Relaxed point defects in PtHg2Cl7 (P-1)

Each is one defect in a periodic cell, named by the atoms that it adds and removes. Nearby atoms may have rearranged, and its site needn't be the most stable one. Unless it was free, the lattice is the bulk crystal's, which may come from another functional.

One interstitial H atom (Cl42HHg12Pt6, charge +1), relaxed in r2SCAN+rVV10:
61
Lattice="7.8903 2.1887 -5.9192 -7.1825 -6.2901 -5.9134 -7.0821 10.6462 -5.9043" pbc="T T T"
Cl -5.396 4.859 -16.499
Cl -2.59 0.382 -13.425
Cl -1.876 4.258 -13.395
Cl -8.563 4.9 -13.258
Cl -5.136 5.959 -13.24
Cl -5.467 2.777 -13.077
Hg -1.068 2.002 -12.07
Hg -3.53 7.842 -11.995
Hg -7.498 6.82 -11.88
Hg -4.89 0.749 -11.83
Pt -4.273 4.328 -11.843
Hg -2.402 -1.762 -11.602
Hg -0.056 9.352 -11.562
Cl 1.897 -2.571 -10.636
Cl -3.098 5.893 -10.596
Cl -3.403 2.695 -10.474
Cl -0.88 -0.082 -10.378
Cl 0.075 3.694 -10.354
Cl -5.953 8.325 -10.436
Cl -1.614 -4.121 -10.267
Cl -4.627 -1.089 -10.318
Cl -9.626 7.396 -10.314
Cl -9.954 3.908 -10.182
Cl 0.435 7.435 -10.226
Cl -6.641 4.524 -10.148
Cl -7.577 1.374 -9.983
Cl 2.474 1.286 -9.899
Cl -2.458 9.66 -9.938
Pt -3.093 11.654 -8.887
Pt -8.191 3.291 -8.788
Pt 1.806 3.259 -8.839
H -5.945 5.708 -8.719
Cl -3.837 -3.311 -7.826
Cl 1.104 5.238 -7.8
Cl -5.445 6.397 -7.681
Cl -0.543 -1.751 -7.576
Cl -8.812 5.22 -7.615
Cl -6.695 -0.871 -7.461
Cl 3.284 -0.887 -7.475
Cl 0.219 2.107 -7.464
Cl -1.735 7.507 -7.482
Cl -4.696 10.442 -7.539
Cl -6.441 2.728 -7.358
Cl 3.544 2.827 -7.331
Cl -3.059 3.818 -7.181
Cl -8.226 9.02 -7.19
Cl -3.302 0.626 -7.131
Hg 1.036 -0.178 -6.244
Hg -6.384 -2.795 -6.104
Hg -3.626 8.562 -6.067
Hg -1.355 5.689 -5.959
Pt -7.066 10.609 -5.953
Pt -2.118 2.171 -5.871
Hg -2.957 -1.302 -5.704
Hg -5.344 4.374 -5.58
Cl -1.183 0.516 -4.566
Cl -0.964 3.727 -4.585
Cl -3.852 6.353 -4.636
Cl 2.256 1.452 -4.469
Cl -4.47 2.233 -4.272
Cl -0.913 1.606 -1.367

One interstitial H atom (Cl42HHg12Pt6, charge -1), loosely relaxed in r2SCAN+rVV10:
61
Lattice="7.8903 2.1887 -5.9192 -7.1825 -6.2901 -5.9134 -7.0821 10.6462 -5.9043" pbc="T T T"
Pt -6.436 6.542 -17.568
Cl -5.599 4.888 -16.201
Cl -2.644 0.234 -13.392
Cl -5.311 2.861 -13.315
Cl -2.078 4.367 -13.096
Cl -8.674 5.148 -13.125
Cl -5.075 6.099 -12.939
Hg -3.022 8.254 -12.287
Hg -1.199 2.039 -12.159
Hg -5.054 0.769 -12.061
Pt -4.278 4.29 -11.719
Hg -2.506 -1.744 -11.516
Hg -0.096 9.297 -11.48
Hg -7.259 6.715 -11.357
H -2.351 7.164 -11.292
Cl -3.482 2.492 -10.498
Cl -6.44 4.224 -10.463
Cl 1.822 -2.574 -10.386
Cl -4.802 -0.985 -10.407
Cl 0.056 3.661 -10.399
Cl -1.005 -0.003 -10.273
Cl -9.969 3.642 -10.283
Cl 0.43 7.33 -10.255
Cl -9.558 7.438 -10.246
Cl -5.827 8.497 -10.169
Cl -1.761 -3.869 -10.075
Cl 2.629 1.433 -10.073
Cl -3.392 5.597 -10.059
Cl -7.623 1.106 -9.801
Cl -2.581 9.949 -9.822
Pt -8.157 3.185 -8.888
Pt 1.801 3.274 -8.898
Pt -3.331 -5.063 -8.723
Cl -8.474 5.304 -8.053
Cl 0.955 5.161 -7.8
Cl -4.121 -3.093 -7.683
Cl 3.029 -0.694 -7.679
Cl 0.301 1.987 -7.538
Cl -0.467 -1.888 -7.354
Cl -6.863 -0.961 -7.373
Cl -6.407 2.758 -7.408
Cl 3.541 2.876 -7.379
Cl -1.687 7.653 -7.399
Cl -4.765 10.65 -7.362
Cl -2.939 3.817 -7.299
Cl -5.51 6.813 -7.349
Cl -3.313 0.649 -7.186
Cl -8.361 9.096 -6.96
Hg -3.938 8.339 -6.059
Hg 1.084 -0.209 -5.988
Hg -1.422 5.751 -5.957
Hg -2.763 -1.416 -5.944
Pt -2.132 2.178 -5.91
Hg -5.311 4.575 -5.888
Hg -6.519 -2.708 -5.736
Cl -0.951 3.715 -4.654
Cl -1.305 0.527 -4.529
Cl 2.143 1.643 -4.362
Cl -3.796 6.129 -4.417
Cl -4.576 2.372 -4.313
Cl -0.892 1.649 -1.205

One interstitial H atom (Cl42HHg12Pt6, atomic moments summing to 0.9 μB), relaxed in r2SCAN+rVV10:
61
Lattice="7.8903 2.1887 -5.9192 -7.1825 -6.2901 -5.9134 -7.0821 10.6462 -5.9043" pbc="T T T"
Cl -5.411 4.843 -16.541
Cl -2.625 0.346 -13.393
Cl -1.739 4.165 -13.429
Cl -8.572 4.873 -13.282
Cl -5.145 5.934 -13.244
Cl -5.424 2.745 -13.085
Hg -3.5 7.812 -12.114
Hg -1.074 1.986 -12.043
Hg -7.462 6.796 -11.862
Pt -4.276 4.314 -11.845
Hg -2.413 -1.744 -11.673
Hg -4.986 0.769 -11.674
Hg -0.114 9.334 -11.519
Cl 1.905 -2.566 -10.649
Cl -3.14 5.896 -10.601
Cl -3.402 2.695 -10.467
Cl -0.835 -0.061 -10.381
Cl 0.105 3.747 -10.36
Cl -5.912 8.345 -10.44
Cl -1.625 -4.083 -10.26
Cl -4.517 -1.131 -10.254
Cl -9.6 7.395 -10.295
Cl -7.408 1.263 -10.238
Cl -10.011 3.919 -10.08
Cl -6.747 4.638 -10.085
Cl 0.554 7.455 -10.102
Cl 2.485 1.328 -9.988
Cl -2.5 9.71 -10.035
Pt -3.106 11.667 -8.894
Pt -8.167 3.288 -8.777
Pt 1.815 3.259 -8.844
H -6.03 5.758 -8.667
Cl -3.852 -3.336 -7.765
Cl 1.127 5.186 -7.703
Cl -0.602 -1.794 -7.553
Cl -5.494 6.43 -7.633
Cl -1.901 7.474 -7.614
Cl -4.695 10.449 -7.556
Cl -6.712 -0.893 -7.514
Cl 3.166 -0.868 -7.545
Cl 0.22 2.067 -7.508
Cl -6.343 2.723 -7.434
Cl 3.547 2.766 -7.351
Cl -8.919 5.361 -7.41
Cl -3.006 3.832 -7.164
Cl -8.237 9.055 -7.204
Cl -3.315 0.617 -7.138
Hg 1.027 -0.183 -6.216
Hg -6.387 -2.784 -6.113
Hg -3.52 8.609 -6.021
Pt -7.062 10.616 -5.976
Pt -2.113 2.152 -5.87
Hg -1.352 5.736 -5.935
Hg -2.946 -1.334 -5.736
Hg -5.371 4.37 -5.601
Cl -1.192 0.482 -4.573
Cl -0.944 3.673 -4.586
Cl -3.815 6.343 -4.633
Cl 2.233 1.507 -4.449
Cl -4.457 2.253 -4.242
Cl -0.904 1.622 -1.384
